Relaxed structures: SrZn2N2

Films of SrZn2N2 with (110) faces were cut to different thicknesses. Each has the bulk's composition, and bare surfaces. Indices refer to the conventional cell of the ordered crystal (P2/m). The in-plane lattice was held at the bulk's, and all atoms relaxed.

SrZn2N2 (P2/m), relaxed in PBEsol (GPAW):
{"group": "P2/m", "cell": {"a": 4.037, "b": 3.372, "c": 5.561, "beta": 106.72}, "sites": [["N", "1c", 0, 0, 0.5], ["N", "1e", 0.5, 0.5, 0], ["Sr", "1h", 0.5, 0.5, 0.5], ["Zn", "2m", 0.203, 0, 0.8525]]}

The (110) surface of SrZn2N2 (P2/m), 5.1 Å film, relaxed in PBEsol (GPAW):
10
Lattice="5.5606 -0.0008 0 -1.1611 5.131 0 0 0 16.5772" pbc="T T F"
Sr 2.519 4.603 6.797
N 3.077 2.039 7.046
Zn 1.382 1.338 7.354
Zn 4.78 2.716 7.376
N -0.316 4.607 7.548
N 0.315 2.048 9.029
Zn 5.339 0.186 9.223
Zn 0.779 3.939 9.201
N 2.483 4.615 9.531
Sr 3.041 2.052 9.78

The (110) surface of SrZn2N2 (P2/m), 7.6 Å film, relaxed in PBEsol (GPAW):
15
Lattice="5.5606 -0.0008 0 -1.1611 5.131 0 0 0 19.1216" pbc="T T F"
N 3.183 1.985 7.01
Sr 2.492 4.555 6.962
Zn 4.855 2.828 7.177
Zn 1.393 1.333 7.467
N 0.009 4.509 7.723
Zn -1.017 5.093 9.521
N 0.58 1.871 9.561
Sr 3.36 1.871 9.561
Zn 1.016 3.781 9.6
N 2.78 4.437 9.561
N -0.01 4.364 11.399
Zn -0.233 2.409 11.655
Zn 1.865 0.914 11.945
N 3.537 1.757 12.112
Sr 3.067 4.318 12.159

The (110) surface of SrZn2N2 (P2/m), 10.2 Å film, relaxed in PBEsol (GPAW):
20
Lattice="5.5606 -0.0008 0 -1.1611 5.131 0 0 0 21.6659" pbc="T T F"
Sr 2.996 4.183 6.878
Zn 1.971 0.938 6.986
N 3.63 1.727 7.063
N -0.026 4.479 7.484
Zn -0.241 2.519 7.727
Zn 0.242 0.063 9.124
N 2.992 4.253 9.456
N 0.423 1.967 9.616
Sr 3.212 1.621 9.668
Zn 1.229 3.752 9.983
Zn -0.07 2.209 11.683
N 0.737 3.994 12.05
Sr 3.508 4.339 11.998
N 3.728 1.707 12.21
Zn 2.079 0.768 12.542
Zn 1.401 3.442 13.939
N 1.185 1.482 14.182
N 3.09 4.234 14.603
Zn -0.812 5.024 14.68
Sr 3.724 1.777 14.788
